Relaxed structures: P-4m2 AlInP2(100) [zincblende (110)] on I4/mmm Ba4As2O(001)

6 cells of AlInP2(100) on 5 of Ba4As2O(001), with [010] along [2-10]; the film is strained by +1.0% and −4.3% in the plane and +0.8% along its normal. The learned potential PET-MAD placed the film on the substrate, for up to three pairs of terminations. DFT then relaxed up to 6 Å on each side of the interface, with the rest of the substrate held and the rest of the film rigid, and the same atoms of each slab alone.

The strained slab of P-4m2 AlInP2(100) [zincblende (110)] alone (30 Al, 30 In and 60 P atoms), relaxed in r2SCAN+rVV10:
120
Lattice="5.1361 10.2722 0 -10.2722 5.1361 0 0 0 32" pbc="T T F"
P -1.153 4.15 6.721
P -6.289 6.718 6.721
P 0.559 7.573 6.721
P -4.577 10.142 6.721
P 2.271 10.998 6.721
P -2.865 13.565 6.721
In -0.747 1.807 7.315
In -5.883 4.375 7.315
In 0.965 5.231 7.315
In -4.171 7.799 7.315
In 2.677 8.655 7.315
In -2.459 11.223 7.315
Al -2.097 4.622 8.835
Al -7.233 7.19 8.835
Al -0.386 8.046 8.835
Al -5.521 10.614 8.835
Al 1.327 11.47 8.835
Al -3.81 14.038 8.835
P -4.173 3.519 8.899
P -9.309 6.087 8.899
P -2.461 6.943 8.899
P -7.597 9.511 8.899
P -0.748 10.367 8.899
P -5.885 12.935 8.899
In -0.396 1.63 10.937
P -0.993 4.069 10.9
In -5.532 4.198 10.937
In 1.316 5.054 10.937
P -6.129 6.636 10.9
P 0.719 7.492 10.9
In -3.82 7.622 10.936
In 3.028 8.478 10.937
P -4.417 10.061 10.9
P 2.431 10.916 10.9
In -2.108 11.046 10.937
P -2.705 13.485 10.9
P -4.165 3.511 12.931
Al -2.1 4.62 12.928
P -9.302 6.079 12.931
P -2.453 6.935 12.931
Al -7.236 7.189 12.928
Al -0.388 8.044 12.928
P -7.59 9.503 12.931
P -0.741 10.359 12.931
Al -5.524 10.613 12.928
Al 1.324 11.469 12.928
P -5.878 12.927 12.931
Al -3.812 14.037 12.928
In -0.381 1.628 14.946
P -0.969 4.065 14.943
In -5.518 4.196 14.946
In 1.331 5.052 14.946
P -6.105 6.633 14.943
P 0.743 7.489 14.943
In -3.805 7.62 14.946
In 3.043 8.476 14.946
P -4.393 10.057 14.943
P 2.455 10.913 14.943
In -2.093 11.044 14.946
P -2.681 13.481 14.943
P -4.165 3.511 16.96
Al -2.1 4.62 16.957
P -9.302 6.079 16.96
P -2.453 6.935 16.96
Al -7.236 7.189 16.957
Al -0.388 8.044 16.957
P -7.59 9.503 16.96
P -0.741 10.359 16.96
Al -5.524 10.613 16.957
Al 1.324 11.469 16.957
P -5.878 12.927 16.96
Al -3.812 14.037 16.957
In -0.381 1.628 18.975
P -0.969 4.065 18.972
In -5.518 4.196 18.975
In 1.331 5.052 18.975
P -6.105 6.633 18.972
P 0.743 7.489 18.972
In -3.805 7.62 18.975
In 3.043 8.476 18.975
P -4.393 10.057 18.972
P 2.455 10.913 18.972
In -2.093 11.044 18.975
P -2.681 13.481 18.972
P -4.187 3.538 21.022
Al -2.114 4.641 20.954
P -9.323 6.106 21.022
P -2.475 6.962 21.022
Al -7.25 7.209 20.954
Al -0.402 8.065 20.954
P -7.611 9.53 21.022
P -0.763 10.386 21.022
Al -5.538 10.633 20.954
Al 1.311 11.489 20.954
P -5.899 12.954 21.022
Al -3.826 14.057 20.954
P -0.946 4.059 22.94
P -6.082 6.627 22.94
P 0.766 7.483 22.94
P -4.37 10.051 22.94
P 2.478 10.907 22.94
P -2.658 13.475 22.94
In -0.36 1.625 23.128
In -5.497 4.193 23.128
In 1.352 5.049 23.128
In -3.785 7.617 23.128
In 3.064 8.473 23.128
In -2.073 11.041 23.128
Al -2.441 4.808 24.562
Al -7.577 7.376 24.562
Al -0.729 8.232 24.562
Al -5.865 10.8 24.562
Al 0.983 11.656 24.562
Al -4.153 14.224 24.562
P -4.258 3.576 25.276
P -9.394 6.144 25.276
P -2.546 7 25.276
P -7.682 9.569 25.276
P -0.834 10.425 25.276
P -5.97 12.992 25.276

The interface (30 Al, 30 As, 60 Ba, 30 In, 15 O and 60 P atoms), relaxed in r2SCAN+rVV10:
225
Lattice="5.1361 10.2722 0 -10.2722 5.1361 0 0 0 57.6" pbc="T T F"
Ba 0.001 0.014 6.58
Ba -5.135 5.15 6.58
Ba 0.001 5.15 6.58
Ba -5.135 10.286 6.58
Ba 0.001 10.286 6.58
As -2.571 2.566 7.313
As -7.707 7.702 7.313
As -2.571 7.702 7.313
As 2.565 7.702 7.313
As -2.571 12.838 7.313
O 0.003 0.004 9.144
O -5.133 5.14 9.144
O 0.003 5.14 9.144
O -5.133 10.276 9.144
O 0.003 10.276 9.144
Ba -5.139 2.574 9.56
Ba -0.003 2.574 9.56
Ba -7.707 5.139 9.556
Ba -2.571 5.139 9.556
Ba 2.565 5.139 9.556
Ba -5.139 7.71 9.56
Ba -0.003 7.71 9.56
Ba -2.571 10.275 9.556
Ba 2.565 10.275 9.556
Ba -5.139 12.846 9.56
As -2.568 2.568 12.05
As -7.704 7.704 12.05
As -2.568 7.704 12.05
As 2.568 7.704 12.05
As -2.568 12.84 12.05
Ba 0 0 12.729
Ba -5.136 5.136 12.729
Ba 0 5.136 12.729
Ba -5.136 10.272 12.729
Ba 0 10.272 12.729
Ba -2.568 2.568 15.31
Ba -7.704 7.704 15.31
Ba -2.568 7.704 15.31
Ba 2.568 7.704 15.31
Ba -2.568 12.84 15.31
As 0 0 15.989
As -5.136 5.136 15.989
As 0 5.136 15.989
As -5.136 10.272 15.989
As 0 10.272 15.989
Ba -5.136 2.568 18.33
O -2.568 2.568 18.33
Ba 0 2.568 18.33
Ba -7.704 5.136 18.33
Ba -2.568 5.136 18.33
Ba 2.568 5.136 18.33
O -7.704 7.704 18.33
Ba -5.136 7.704 18.33
O -2.568 7.704 18.33
Ba 0 7.704 18.33
O 2.568 7.704 18.33
Ba -2.568 10.272 18.33
Ba 2.568 10.272 18.33
Ba -5.136 12.84 18.33
O -2.568 12.84 18.33
As 0 0 20.671
As -5.136 5.136 20.671
As 0 5.136 20.671
As -5.136 10.272 20.671
As 0 10.272 20.671
Ba -2.568 2.568 21.35
Ba -7.704 7.704 21.35
Ba -2.568 7.704 21.35
Ba 2.568 7.704 21.35
Ba -2.568 12.84 21.35
Ba 0 0 23.931
Ba -5.136 5.136 23.931
Ba 0 5.136 23.931
Ba -5.136 10.272 23.931
Ba 0 10.272 23.931
As -2.568 2.568 24.61
As -7.704 7.704 24.61
As -2.568 7.704 24.61
As 2.568 7.704 24.61
As -2.568 12.84 24.61
O -0.017 10.261 26.56
Ba -7.722 5.007 26.777
Ba -5.135 7.765 26.845
Ba 2.547 10.286 26.839
Ba -5.176 12.712 26.823
Ba -2.608 5.024 26.929
O -5.118 15.394 26.873
Ba -0.006 2.546 26.992
Ba 0.141 7.693 27.085
Ba -0.04 12.786 27.127
O -5.147 5.275 27.276
Ba -2.424 10.25 27.317
O -0.066 5.114 27.453
O -5.074 10.172 27.621
Ba -7.715 10.161 27.693
As 2.769 7.815 29.13
As -2.717 13.026 29.131
As -2.646 2.48 29.153
Ba -5.136 15.257 29.759
Ba -5.585 5.204 29.947
As -8.019 7.56 29.917
As -1.794 8.092 29.886
Ba -0.588 4.919 30.086
Ba -4.757 10.699 30.23
Ba 0.969 10.034 30.684
Al -2.143 8.245 32.35
P -4.192 7.082 32.444
Al -8.733 7.516 32.362
P -0.6 1.221 32.529
P 2.889 8.126 32.541
P -2.382 10.615 32.487
P 1.143 4.698 32.631
P -5.797 3.732 32.688
Al -3.967 4.977 33.328
Al 2.901 5.947 33.291
Al 4.642 9.364 33.395
Al -0.672 11.837 33.369
P -0.877 7.738 34.529
In -1.83 1.849 34.647
P -7.716 6.925 34.581
In -5.348 7.737 34.62
In -7.079 4.531 34.741
In -0.145 5.342 34.699
In 1.477 8.622 34.69
In -3.534 11.181 34.686
P -5.844 10.223 34.812
P 0.99 11.095 34.809
P -2.412 4.267 34.875
P -4.143 13.623 34.914
P -0.553 1.168 36.744
P -5.697 3.752 36.746
P -3.986 7.18 36.719
Al -8.738 7.408 36.701
Al -1.871 8.235 36.681
P 1.157 4.596 36.754
Al -3.63 4.861 36.824
P 2.842 7.998 36.752
P -2.238 10.561 36.77
Al -7.038 10.818 36.801
Al -0.188 11.699 36.801
Al -5.361 14.253 36.828
In -1.891 1.834 38.785
P -2.478 4.271 38.781
In -7.027 4.402 38.785
In -0.179 5.258 38.785
P -7.614 6.839 38.781
P -0.766 7.695 38.781
In -5.315 7.826 38.785
In 1.533 8.682 38.785
P -5.902 10.263 38.781
P 0.946 11.119 38.781
In -3.603 11.25 38.785
P -4.19 13.687 38.781
P -0.539 1.149 40.799
P -5.675 3.717 40.799
P 1.173 4.574 40.799
Al -3.61 4.827 40.796
P -3.963 7.141 40.799
Al -8.746 7.395 40.796
P 2.885 7.997 40.799
Al -1.898 8.251 40.796
P -2.251 10.566 40.799
Al -7.034 10.819 40.796
Al -0.186 11.675 40.796
Al -5.322 14.243 40.796
In -1.891 1.834 42.814
P -2.478 4.271 42.811
In -7.027 4.402 42.814
In -0.179 5.258 42.814
P -7.614 6.839 42.811
P -0.766 7.695 42.811
In -5.315 7.826 42.814
In 1.533 8.682 42.814
P -5.902 10.263 42.811
P 0.946 11.119 42.811
In -3.603 11.25 42.814
P -4.19 13.687 42.811
P -0.539 1.149 44.829
P -5.675 3.717 44.829
P 1.173 4.574 44.829
Al -3.61 4.827 44.826
P -3.963 7.141 44.829
Al -8.746 7.395 44.826
P 2.885 7.997 44.829
Al -1.898 8.251 44.826
P -2.251 10.566 44.829
Al -7.034 10.819 44.826
Al -0.186 11.675 44.826
Al -5.322 14.243 44.826
In -1.91 1.839 46.807
In -7.046 4.407 46.807
In -0.198 5.263 46.807
In -5.334 7.831 46.807
In 1.514 8.687 46.807
In -3.622 11.255 46.807
P -2.508 4.278 46.858
P -7.644 6.846 46.858
P -0.795 7.702 46.858
P -5.932 10.27 46.858
P 0.917 11.126 46.858
P -4.22 13.695 46.858
P -0.556 1.168 48.85
P -5.692 3.736 48.85
P 1.156 4.592 48.85
Al -3.624 4.842 48.916
P -3.98 7.16 48.85
Al -8.76 7.41 48.916
P 2.868 8.016 48.85
Al -1.912 8.266 48.916
P -2.268 10.584 48.85
Al -7.048 10.834 48.916
Al -0.2 11.69 48.916
Al -5.336 14.258 48.916
In -2.277 2.026 50.417
In -7.413 4.594 50.417
In -0.565 5.45 50.417
In -5.701 8.018 50.417
In 1.147 8.874 50.417
In -3.989 11.443 50.417
P -2.672 4.364 51.03
P -7.808 6.932 51.03
P -0.959 7.788 51.03
P -6.096 10.356 51.03
P 0.752 11.212 51.03
P -4.384 13.78 51.03

The strained slab of P-4m2 AlInP2(100) [zincblende (110)] alone (30 Al, 30 In and 60 P atoms), relaxed in r2SCAN+rVV10:
120
Lattice="5.1361 10.2722 0 -10.2722 5.1361 0 0 0 32" pbc="T T F"
P -0.654 1.219 6.703
P -5.789 3.787 6.704
P 1.06 4.643 6.704
P -4.077 7.212 6.704
P 2.77 8.068 6.703
P -2.366 10.636 6.703
Al 1.165 2.45 7.427
Al -3.971 5.019 7.427
Al 2.878 5.875 7.427
Al -2.258 8.442 7.427
Al 4.589 9.298 7.427
Al -0.547 11.866 7.427
In -1.882 1.833 8.862
In -7.018 4.401 8.862
In -0.17 5.257 8.862
In -5.306 7.825 8.862
In 1.543 8.681 8.861
In -3.594 11.249 8.861
P -2.472 4.268 9.051
P -7.609 6.836 9.051
P -0.76 7.692 9.051
P -5.897 10.26 9.05
P 0.952 11.116 9.05
P -4.184 13.684 9.05
P -0.581 1.18 10.974
P -5.716 3.748 10.974
P 1.132 4.604 10.974
Al -3.637 4.849 11.043
P -4.004 7.173 10.975
Al -8.773 7.417 11.043
P 2.844 8.029 10.974
Al -1.925 8.273 11.043
P -2.293 10.596 10.974
Al -7.061 10.841 11.043
Al -0.213 11.697 11.043
Al -5.349 14.265 11.043
In -1.906 1.839 13.03
P -2.493 4.276 13.027
In -7.042 4.407 13.03
In -0.194 5.263 13.03
P -7.629 6.844 13.027
P -0.781 7.7 13.027
In -5.33 7.831 13.03
In 1.518 8.687 13.03
P -5.917 10.268 13.027
P 0.931 11.124 13.027
In -3.618 11.255 13.03
P -4.205 13.692 13.027
P -0.554 1.154 15.044
P -5.69 3.722 15.044
P 1.158 4.578 15.044
Al -3.625 4.832 15.041
P -3.978 7.146 15.044
Al -8.761 7.4 15.041
P 2.87 8.002 15.044
Al -1.913 8.256 15.041
P -2.266 10.57 15.044
Al -7.049 10.824 15.041
Al -0.201 11.68 15.041
Al -5.337 14.248 15.041
In -1.906 1.839 17.059
P -2.493 4.276 17.056
In -7.042 4.407 17.059
In -0.194 5.263 17.059
P -7.629 6.844 17.056
P -0.781 7.7 17.056
In -5.33 7.831 17.059
In 1.518 8.687 17.059
P -5.917 10.268 17.056
P 0.931 11.124 17.056
In -3.618 11.255 17.059
P -4.205 13.692 17.056
P -0.554 1.154 19.074
P -5.69 3.722 19.074
P 1.158 4.578 19.074
Al -3.625 4.832 19.071
P -3.978 7.146 19.074
Al -8.761 7.4 19.071
P 2.87 8.002 19.074
Al -1.913 8.256 19.071
P -2.266 10.57 19.074
Al -7.049 10.824 19.071
Al -0.201 11.68 19.071
Al -5.337 14.248 19.071
In -1.925 1.844 21.052
P -2.523 4.283 21.103
In -7.061 4.412 21.052
In -0.213 5.268 21.052
P -7.659 6.851 21.103
P -0.81 7.707 21.103
In -5.349 7.836 21.052
In 1.499 8.692 21.052
P -5.947 10.275 21.103
P 0.901 11.131 21.103
In -3.637 11.26 21.052
P -4.235 13.699 21.103
P -0.571 1.173 23.095
P -5.707 3.741 23.095
P 1.141 4.597 23.095
P -3.995 7.165 23.095
P 2.853 8.021 23.095
P -2.283 10.589 23.095
Al -3.639 4.847 23.161
Al -8.775 7.415 23.161
Al -1.927 8.271 23.161
Al -7.063 10.839 23.161
Al -0.215 11.695 23.161
Al -5.351 14.263 23.161
In -2.292 2.031 24.662
In -7.428 4.599 24.662
In -0.58 5.455 24.662
In -5.716 8.023 24.662
In 1.132 8.879 24.662
In -4.004 11.447 24.662
P -2.687 4.369 25.275
P -7.823 6.937 25.275
P -0.975 7.793 25.275
P -6.111 10.361 25.275
P 0.738 11.217 25.275
P -4.399 13.785 25.275
